Relaxed structures from a DFT study of Sn(NMe2)4 adsorbed on bare W(110)

They can include metastable forms and reference structures, such as a clean host or a free molecule. Learned potentials proposed many of the starting structures, and made any amorphous part.

A slab (C8H24N4SnW64), relaxed in r2SCAN+rVV10 with the first 32 atoms held:
101
Lattice="10.9511 0 0 -3.6504 10.3248 0 0 0 31" pbc="T T F"
W 0.913 1.291 5
W 3.65 1.291 5
W 6.388 1.291 5
W 9.126 1.291 5
W 0 3.872 5
W 2.738 3.872 5
W 5.476 3.872 5
W 8.213 3.872 5
W -0.913 6.453 5
W 1.825 6.453 5
W 4.563 6.453 5
W 7.301 6.453 5
W -1.825 9.034 5
W 0.913 9.034 5
W 3.65 9.034 5
W 6.388 9.034 5
W 0 0 7.235
W 2.738 0 7.235
W 5.476 0 7.235
W 8.213 0 7.235
W -0.913 2.581 7.235
W 1.825 2.581 7.235
W 4.563 2.581 7.235
W 7.301 2.581 7.235
W -1.825 5.162 7.235
W 0.913 5.162 7.235
W 3.65 5.162 7.235
W 6.388 5.162 7.235
W -2.738 7.744 7.235
W 0 7.744 7.235
W 2.738 7.744 7.235
W 5.476 7.744 7.235
W 0.908 1.29 9.474
W 3.666 1.282 9.489
W 6.368 1.314 9.491
W 9.124 1.295 9.469
W 2.75 3.846 9.475
W 0 3.866 9.47
W 5.465 3.879 9.49
W 8.196 3.885 9.488
W -0.911 6.447 9.468
W 1.831 6.442 9.466
W 4.573 6.46 9.469
W 7.304 6.453 9.471
W -1.823 9.033 9.465
W 0.928 9.029 9.485
W 3.639 9.044 9.477
W 6.389 9.04 9.46
W 0.007 0.002 11.629
W 8.24 0.03 11.602
W 1.808 2.572 11.621
W 7.29 2.587 11.623
W 10.034 2.587 11.635
W -1.807 5.159 11.629
W 0.909 5.155 11.627
W 3.612 5.229 11.621
W -0.024 7.72 11.611
W -2.736 7.755 11.611
W 5.491 7.781 11.591
W -0.931 10.295 11.605
W 2.756 7.772 11.72
W 1.801 10.274 11.745
W 4.575 2.505 11.802
W 6.431 5.183 11.786
N 2.24 8.94 13.499
H 0.211 8.25 13.762
N 4.281 2.554 14.035
H 2.155 2.771 13.984
H 4.191 9.695 13.951
Sn 4.359 4.765 14.136
N 6.509 5.281 14.081
H 2.747 1.124 14.349
H 7.538 3.443 14.339
H 7.595 7.081 14.345
H 5.84 7.293 14.262
C 1.15 8.4 14.328
C 3.341 9.204 14.442
C 2.941 2.193 14.508
H 8.548 4.878 14.452
H 6.249 1.98 14.557
C 6.633 6.636 14.639
C 7.557 4.468 14.707
H 1.441 7.449 14.784
H 5.011 0.768 14.856
C 5.226 1.84 14.897
H 3.713 8.268 14.88
H 0.868 9.105 15.124
H 3.004 9.851 15.261
H 2.828 2.428 15.577
H 1.844 5.145 15.605
H 6.576 6.622 15.736
H 7.468 4.465 15.802
H 5.124 2.174 15.941
N 3.856 4.854 16.14
C 2.522 5.323 16.446
H 2.485 6.4 16.684
H 5.776 4.745 16.978
C 4.785 5.135 17.209
H 2.118 4.787 17.317
H 4.884 6.212 17.433
H 4.45 4.647 18.136

A slab (C8H24N4SnW64), relaxed in r2SCAN+rVV10 with the first 32 atoms held:
101
Lattice="10.9511 0 0 -3.6504 10.3248 0 0 0 31" pbc="T T F"
W 0.913 1.291 5
W 3.65 1.291 5
W 6.388 1.291 5
W 9.126 1.291 5
W 0 3.872 5
W 2.738 3.872 5
W 5.476 3.872 5
W 8.213 3.872 5
W -0.913 6.453 5
W 1.825 6.453 5
W 4.563 6.453 5
W 7.301 6.453 5
W -1.825 9.034 5
W 0.913 9.034 5
W 3.65 9.034 5
W 6.388 9.034 5
W 0 0 7.235
W 2.738 0 7.235
W 5.476 0 7.235
W 8.213 0 7.235
W -0.913 2.581 7.235
W 1.825 2.581 7.235
W 4.563 2.581 7.235
W 7.301 2.581 7.235
W -1.825 5.162 7.235
W 0.913 5.162 7.235
W 3.65 5.162 7.235
W 6.388 5.162 7.235
W -2.738 7.744 7.235
W 0 7.744 7.235
W 2.738 7.744 7.235
W 5.476 7.744 7.235
W 0.907 1.29 9.478
W 3.632 1.306 9.494
W 6.375 1.301 9.467
W 9.113 1.297 9.471
W 0.02 3.859 9.495
W 2.738 3.872 9.469
W 5.456 3.885 9.495
W 8.213 3.872 9.476
W -0.899 6.443 9.467
W 1.844 6.438 9.493
W 7.314 6.446 9.471
W 4.568 6.453 9.478
W -1.817 9.025 9.468
W 0.913 9.034 9.474
W 3.642 9.043 9.468
W 6.388 9.034 9.466
W 5.467 0.007 11.639
W 8.188 0.007 11.624
W 4.536 2.568 11.646
W 7.279 2.567 11.627
W -1.803 5.176 11.627
W 0.94 5.175 11.646
W -2.712 7.736 11.624
W 0.008 7.737 11.638
W 2.736 7.785 11.632
W 5.493 7.783 11.579
W -0.91 10.283 11.632
W 7.283 10.286 11.579
W 9.986 2.574 11.66
W 6.441 5.17 11.659
W 1.779 2.509 11.803
W 3.697 5.234 11.803
H 10.094 1.962 13.713
H 6.338 5.784 13.709
N 1.265 2.161 13.941
N 4.216 5.578 13.941
H 0.832 0.106 14.231
H 2.561 0.503 14.189
H -0.252 3.604 14.25
Sn 2.746 3.865 14.225
H 5.738 4.139 14.244
H 2.916 7.232 14.196
H 4.644 7.632 14.237
C -0.082 2.53 14.323
C 5.565 5.212 14.319
H 4.502 1.264 14.38
H 0.982 6.457 14.378
C 1.581 0.863 14.524
C 3.897 6.873 14.529
C 4.758 1.737 15.333
H 5.823 2.024 15.262
H -0.325 2.203 15.341
H 5.81 5.538 15.337
H -0.332 5.7 15.274
C 0.734 5.989 15.335
H 1.606 0.917 15.621
N 3.897 2.857 15.619
N 1.597 4.871 15.621
H 3.874 6.814 15.626
H 4.684 0.969 16.119
H 0.811 6.762 16.117
C 4.346 3.57 16.794
H 5.425 3.795 16.76
H 0.076 3.934 16.771
C 1.155 4.159 16.8
H 1.698 3.221 16.92
H 3.804 4.51 16.916
H 4.179 2.969 17.702
H 1.325 4.762 17.706

A slab (C8H24N4SnW64), relaxed in r2SCAN+rVV10 with the first 32 atoms held:
101
Lattice="10.9511 0 0 -3.6504 10.3248 0 0 0 31" pbc="T T F"
W 0.913 1.291 5
W 3.65 1.291 5
W 6.388 1.291 5
W 9.126 1.291 5
W 0 3.872 5
W 2.738 3.872 5
W 5.476 3.872 5
W 8.213 3.872 5
W -0.913 6.453 5
W 1.825 6.453 5
W 4.563 6.453 5
W 7.301 6.453 5
W -1.825 9.034 5
W 0.913 9.034 5
W 3.65 9.034 5
W 6.388 9.034 5
W 0 0 7.235
W 2.738 0 7.235
W 5.476 0 7.235
W 8.213 0 7.235
W -0.913 2.581 7.235
W 1.825 2.581 7.235
W 4.563 2.581 7.235
W 7.301 2.581 7.235
W -1.825 5.162 7.235
W 0.913 5.162 7.235
W 3.65 5.162 7.235
W 6.388 5.162 7.235
W -2.738 7.744 7.235
W 0 7.744 7.235
W 2.738 7.744 7.235
W 5.476 7.744 7.235
W 6.379 1.278 9.44
W 0.892 1.299 9.483
W 3.647 1.289 9.459
W 9.138 1.287 9.493
W -0.02 3.889 9.491
W 2.725 3.874 9.463
W 5.47 3.882 9.495
W 8.219 3.879 9.493
W 1.837 6.447 9.48
W 4.579 6.437 9.484
W 7.323 6.44 9.491
W -0.913 6.454 9.475
W -1.836 9.044 9.48
W 0.91 9.03 9.469
W 3.651 9.03 9.46
W 6.394 9.023 9.464
W 2.751 0.017 11.624
W 5.479 0.005 11.619
W 7.269 2.537 11.64
W 1.833 2.608 11.59
W 4.56 2.551 11.604
W 0.953 5.179 11.634
W -2.736 7.787 11.633
W 0.022 7.777 11.602
W 2.75 7.763 11.624
W 5.5 7.76 11.593
W 4.537 10.313 11.603
W 0.037 0.028 11.717
W 3.664 5.208 11.713
W 10.011 2.533 11.782
W 6.353 5.114 11.791
W -1.793 5.215 11.753
N -0.36 1.152 13.511
N 4.85 5.191 13.507
H 1.549 2.077 13.848
H 8.64 0.336 13.893
H 4.705 3.075 13.859
Sn 8.084 3.629 13.933
H 5.118 7.288 13.871
N -1.633 5.417 14.056
H 0.19 4.369 14.243
H 0.342 6.141 14.221
H 7.668 6.705 14.316
H -1.701 7.512 14.311
C 9.583 0.572 14.411
C 0.742 1.559 14.392
C 4.618 4.037 14.391
C 4.858 6.358 14.401
C -0.275 5.298 14.584
C -2.246 6.609 14.641
H 3.611 4.088 14.824
H 1.207 0.69 14.878
H 3.871 6.52 14.854
H 6.31 9.973 14.865
H 9.318 1.281 15.209
H 0.376 2.245 15.169
H 5.362 4.007 15.197
H 5.596 6.216 15.202
H 6.338 1.756 15.359
H -0.255 5.326 15.682
H -2.214 6.584 15.74
N 7.62 3.323 15.933
C 6.894 2.106 16.234
H 7.552 1.282 16.556
H 9.009 4.643 16.78
H 6.174 2.279 17.047
C 8.511 3.701 17.005
H 9.288 2.944 17.215
H 7.943 3.841 17.936

A slab (C8H24N4SnW64), relaxed in rev-vdW-DF2 with the first 32 atoms held:
101
Lattice="10.9873 0 0 -3.6624 10.3589 0 0 0 31.1023" pbc="T T F"
W 0.916 1.295 5.016
W 3.662 1.295 5.016
W 6.409 1.295 5.016
W 9.156 1.295 5.016
W 0 3.885 5.016
W 2.747 3.885 5.016
W 5.494 3.885 5.016
W 8.24 3.885 5.016
W -0.916 6.474 5.016
W 1.831 6.474 5.016
W 4.578 6.474 5.016
W 7.325 6.474 5.016
W -1.831 9.064 5.016
W 0.916 9.064 5.016
W 3.662 9.064 5.016
W 6.409 9.064 5.016
W 0 0 7.259
W 2.747 0 7.259
W 5.494 0 7.259
W 8.24 0 7.259
W -0.916 2.59 7.259
W 1.831 2.59 7.259
W 4.578 2.59 7.259
W 7.325 2.59 7.259
W -1.831 5.179 7.259
W 0.916 5.179 7.259
W 3.662 5.179 7.259
W 6.409 5.179 7.259
W -2.747 7.77 7.259
W 0 7.77 7.259
W 2.747 7.77 7.259
W 5.494 7.77 7.259
W 0.912 1.295 9.505
W 3.643 1.311 9.52
W 6.394 1.306 9.498
W 9.143 1.301 9.498
W 0.021 3.87 9.522
W 2.747 3.885 9.499
W 5.473 3.899 9.522
W 8.241 3.885 9.502
W -0.9 6.463 9.497
W 1.851 6.458 9.52
W 4.582 6.474 9.505
W 7.338 6.469 9.498
W -1.824 9.054 9.495
W 0.916 9.064 9.5
W 3.655 9.074 9.495
W 6.409 9.064 9.492
W 5.513 7.811 11.615
W 7.305 10.317 11.615
W 5.484 0.007 11.674
W 8.214 0.005 11.661
W 4.544 2.577 11.682
W 7.301 2.574 11.661
W 10.014 2.581 11.681
W -1.808 5.195 11.66
W 0.949 5.192 11.682
W 6.467 5.188 11.681
W -2.721 7.764 11.661
W 0.01 7.763 11.673
W 2.746 7.813 11.661
W -0.914 10.315 11.661
W 1.782 2.509 11.844
W 3.712 5.261 11.844
H 10.074 2.016 13.758
H 6.407 5.748 13.761
N 1.226 2.171 13.982
N 4.268 5.596 13.983
H 0.766 0.115 14.3
H 2.508 0.497 14.272
H -0.262 3.662 14.263
Sn 2.747 3.884 14.286
H 5.755 4.102 14.261
H 2.989 7.272 14.274
H 4.733 7.651 14.303
H 4.466 1.261 14.448
C -0.115 2.579 14.361
C 5.608 5.186 14.361
H 1.031 6.509 14.429
C 1.523 0.876 14.594
C 3.974 6.892 14.596
H -0.316 5.781 15.329
C 4.726 1.722 15.415
H 5.805 1.993 15.355
H -0.367 2.275 15.394
H 5.859 5.487 15.395
C 0.764 6.051 15.395
H 1.532 0.952 15.699
N 3.88 2.855 15.711
N 1.607 4.918 15.701
H 3.965 6.814 15.7
H 4.634 0.94 16.199
H 0.851 6.836 16.178
H 5.432 3.79 16.844
H 0.048 3.99 16.831
C 4.344 3.569 16.885
C 1.136 4.21 16.876
H 1.676 3.262 17.012
H 3.802 4.516 17.015
H 4.182 2.96 17.8
H 1.295 4.822 17.788

A slab (C8H24N4SnW64), relaxed in vdW-DF2 with the first 32 atoms held:
101
Lattice="11.2424 0 0 -3.7475 10.5994 0 0 0 31.8246" pbc="T T F"
W 0.937 1.325 5.133
W 3.747 1.325 5.133
W 6.558 1.325 5.133
W 9.369 1.325 5.133
W 0 3.975 5.133
W 2.811 3.975 5.133
W 5.622 3.975 5.133
W 8.431 3.975 5.133
W -0.937 6.625 5.133
W 1.873 6.625 5.133
W 4.684 6.625 5.133
W 7.495 6.625 5.133
W -1.874 9.274 5.133
W 0.937 9.274 5.133
W 3.747 9.274 5.133
W 6.558 9.274 5.133
W 0 0 7.427
W 2.811 0 7.427
W 5.622 0 7.427
W 8.431 0 7.427
W -0.937 2.65 7.427
W 1.873 2.65 7.427
W 4.684 2.65 7.427
W 7.495 2.65 7.427
W -1.874 5.299 7.427
W 0.937 5.299 7.427
W 3.747 5.299 7.427
W 6.558 5.299 7.427
W -2.811 7.95 7.427
W 0 7.95 7.427
W 2.811 7.95 7.427
W 5.622 7.95 7.427
W 0.937 1.324 9.73
W 3.722 1.347 9.749
W 6.54 1.338 9.723
W 9.354 1.33 9.719
W 2.811 3.975 9.732
W 8.432 3.975 9.716
W -0.919 6.612 9.723
W 1.9 6.603 9.749
W 4.684 6.625 9.73
W 7.509 6.619 9.719
W -1.866 9.262 9.718
W 0.937 9.274 9.72
W 3.74 9.286 9.718
W 6.558 9.275 9.716
W 0.028 3.956 9.751
W 5.594 3.994 9.751
W 5.609 0.01 11.943
W 8.406 0.008 11.934
W 7.469 2.643 11.935
W 10.246 2.633 11.92
W -1.848 5.306 11.935
W 6.619 5.317 11.92
W -2.784 7.942 11.934
W 0.013 7.939 11.943
W 2.813 7.993 11.925
W 5.642 7.989 11.889
W -0.939 10.555 11.925
W 7.474 10.559 11.889
W 4.649 2.65 11.961
W 0.973 5.298 11.961
W 1.803 2.553 12.197
W 3.818 5.395 12.196
H 10.425 1.935 14.444
N 1.314 2.175 14.427
N 4.313 5.766 14.428
H 6.444 6.009 14.44
H 2.641 0.513 14.663
H 2.986 7.427 14.671
H 0.926 0.107 14.816
H -0.249 3.594 14.765
Sn 2.817 3.968 14.807
H 5.879 4.348 14.759
H 4.702 7.834 14.817
C -0.033 2.541 14.936
C 5.662 5.401 14.932
C 1.683 0.872 15.043
H 4.593 1.338 14.956
H 1.039 6.597 14.963
C 3.946 7.069 15.046
H 5.933 2.158 15.762
H -0.299 5.777 15.771
C 4.89 1.815 15.89
C 0.744 6.12 15.897
H -0.115 2.336 16.008
H 5.747 5.604 16.005
H 1.765 0.97 16.132
H 3.868 6.969 16.136
N 3.972 2.897 16.259
N 1.662 5.037 16.263
H 4.899 1.042 16.675
H 0.738 6.891 16.683
H 5.528 3.862 17.388
H 0.109 4.072 17.394
C 4.46 3.599 17.457
C 1.177 4.332 17.461
H 1.742 3.417 17.636
H 3.894 4.513 17.637
H 4.348 2.95 18.339
H 1.294 4.979 18.344

A slab (C8H24N4SnW64), relaxed in rev-vdW-DF2 with the first 32 atoms held:
101
Lattice="10.9873 0 0 -3.6624 10.3589 0 0 0 31.1023" pbc="T T F"
W 0.916 1.295 5.016
W 3.662 1.295 5.016
W 6.409 1.295 5.016
W 9.156 1.295 5.016
W 0 3.885 5.016
W 2.747 3.885 5.016
W 5.494 3.885 5.016
W 8.24 3.885 5.016
W -0.916 6.474 5.016
W 1.831 6.474 5.016
W 4.578 6.474 5.016
W 7.325 6.474 5.016
W -1.831 9.064 5.016
W 0.916 9.064 5.016
W 3.662 9.064 5.016
W 6.409 9.064 5.016
W 0 0 7.259
W 2.747 0 7.259
W 5.494 0 7.259
W 8.24 0 7.259
W -0.916 2.59 7.259
W 1.831 2.59 7.259
W 4.578 2.59 7.259
W 7.325 2.59 7.259
W -1.831 5.179 7.259
W 0.916 5.179 7.259
W 3.662 5.179 7.259
W 6.409 5.179 7.259
W -2.747 7.77 7.259
W 0 7.77 7.259
W 2.747 7.77 7.259
W 5.494 7.77 7.259
W 0.895 1.305 9.513
W 3.66 1.293 9.486
W 6.401 1.284 9.467
W 9.169 1.292 9.521
W -0.023 3.903 9.52
W 2.734 3.888 9.489
W 5.488 3.897 9.523
W 8.246 3.893 9.523
W -0.916 6.475 9.504
W 1.843 6.468 9.507
W 4.595 6.458 9.513
W 7.349 6.458 9.521
W -1.842 9.073 9.508
W 0.913 9.061 9.497
W 3.662 9.061 9.486
W 6.417 9.053 9.49
W 1.839 2.619 11.622
W 4.571 2.555 11.629
W 0.022 7.802 11.643
W 5.52 7.786 11.624
W 4.547 10.342 11.627
W 0.042 0.027 11.749
W 2.759 0.014 11.66
W 7.296 2.551 11.673
W 0.958 5.2 11.662
W 3.674 5.229 11.746
W -2.741 7.816 11.663
W 2.755 7.786 11.659
W 1.829 10.356 11.655
W 10.042 2.544 11.818
W 6.378 5.13 11.827
W -1.798 5.232 11.794
N 4.863 5.215 13.548
N -0.368 1.15 13.551
H 8.657 0.33 13.916
H 1.554 2.065 13.891
H 4.718 3.093 13.902
H 5.117 7.327 13.897
Sn 8.089 3.615 14.006
N -1.652 5.428 14.097
H 0.173 4.365 14.292
H 0.33 6.148 14.322
H 7.677 6.727 14.339
C 9.605 0.562 14.445
C 0.738 1.551 14.441
C 4.625 4.061 14.439
C 4.868 6.39 14.44
H -1.712 7.53 14.38
C -0.3 5.291 14.652
C -2.273 6.62 14.689
H 1.198 0.672 14.932
H 3.607 4.111 14.867
H 3.874 6.549 14.9
H 6.32 9.984 14.896
H 0.371 2.245 15.222
H 5.617 6.259 15.244
H 9.337 1.267 15.257
H 5.369 4.037 15.257
H 6.331 1.738 15.439
H -0.304 5.288 15.759
H -2.265 6.579 15.796
N 7.599 3.323 16.035
C 6.888 2.09 16.323
H 7.561 1.264 16.641
H 8.958 4.678 16.902
H 6.16 2.246 17.144
C 8.47 3.719 17.12
H 9.264 2.971 17.346
H 7.883 3.85 18.05

A slab (C8H24N4SnW64), relaxed in vdW-DF2 with the first 32 atoms held:
101
Lattice="11.2424 0 0 -3.7475 10.5994 0 0 0 31.8246" pbc="T T F"
W 0.937 1.325 5.133
W 3.747 1.325 5.133
W 6.558 1.325 5.133
W 9.369 1.325 5.133
W 0 3.975 5.133
W 2.811 3.975 5.133
W 5.622 3.975 5.133
W 8.431 3.975 5.133
W -0.937 6.625 5.133
W 1.873 6.625 5.133
W 4.684 6.625 5.133
W 7.495 6.625 5.133
W -1.874 9.274 5.133
W 0.937 9.274 5.133
W 3.747 9.274 5.133
W 6.558 9.274 5.133
W 0 0 7.427
W 2.811 0 7.427
W 5.622 0 7.427
W 8.431 0 7.427
W -0.937 2.65 7.427
W 1.873 2.65 7.427
W 4.684 2.65 7.427
W 7.495 2.65 7.427
W -1.874 5.299 7.427
W 0.937 5.299 7.427
W 3.747 5.299 7.427
W 6.558 5.299 7.427
W -2.811 7.95 7.427
W 0 7.95 7.427
W 2.811 7.95 7.427
W 5.622 7.95 7.427
W 0.916 1.334 9.739
W 3.747 1.32 9.705
W 6.554 1.319 9.69
W -0.029 3.994 9.746
W 2.799 3.978 9.708
W -0.937 6.625 9.731
W 1.888 6.616 9.731
W 4.701 6.608 9.74
W 7.523 6.603 9.747
W -1.887 9.285 9.732
W 0.934 9.271 9.719
W 3.744 9.272 9.705
W 6.566 9.265 9.71
W 9.383 1.324 9.75
W 5.617 3.988 9.753
W 8.44 3.986 9.763
W 2.821 0.01 11.93
W 4.676 2.601 11.884
W 1.894 2.689 11.883
W 0.977 5.319 11.924
W -2.806 7.993 11.926
W 0.018 7.976 11.925
W 2.816 7.964 11.929
W 5.653 7.981 11.885
W 1.87 10.594 11.925
W 4.641 10.578 11.882
W 0.051 0.023 12.049
W 7.476 2.626 11.975
W 3.753 5.356 12.046
W 10.284 2.598 12.1
W -1.844 5.347 12.105
W 6.518 5.254 12.111
N -0.355 1.119 13.927
N 4.919 5.341 13.921
H 8.942 0.264 14.313
H 1.556 2.049 14.288
H 4.742 3.224 14.305
H 5.183 7.451 14.287
Sn 8.208 3.603 14.44
N -1.756 5.461 14.512
C 9.868 0.514 14.84
C 0.761 1.532 14.833
C 4.669 4.179 14.835
H 0.08 4.4 14.752
C 4.935 6.532 14.827
H 7.834 6.783 14.781
H 0.224 6.16 14.886
H -1.82 7.548 14.952
C -0.408 5.296 15.132
C 8.842 6.639 15.164
H 1.216 0.659 15.32
H 3.66 4.249 15.261
H 3.952 6.684 15.293
H 6.514 10.192 15.289
H 9.605 1.208 15.648
H 0.388 2.21 15.612
H 5.68 6.394 15.621
H 5.399 4.162 15.651
H 6.36 1.776 15.955
H -0.476 5.228 16.225
H 8.795 6.513 16.253
N 7.69 3.327 16.532
C 6.976 2.07 16.809
H 7.652 1.229 17.04
H 9.074 4.639 17.443
C 8.603 3.675 17.626
H 6.312 2.199 17.676
H 9.399 2.926 17.79
H 8.04 3.754 18.567
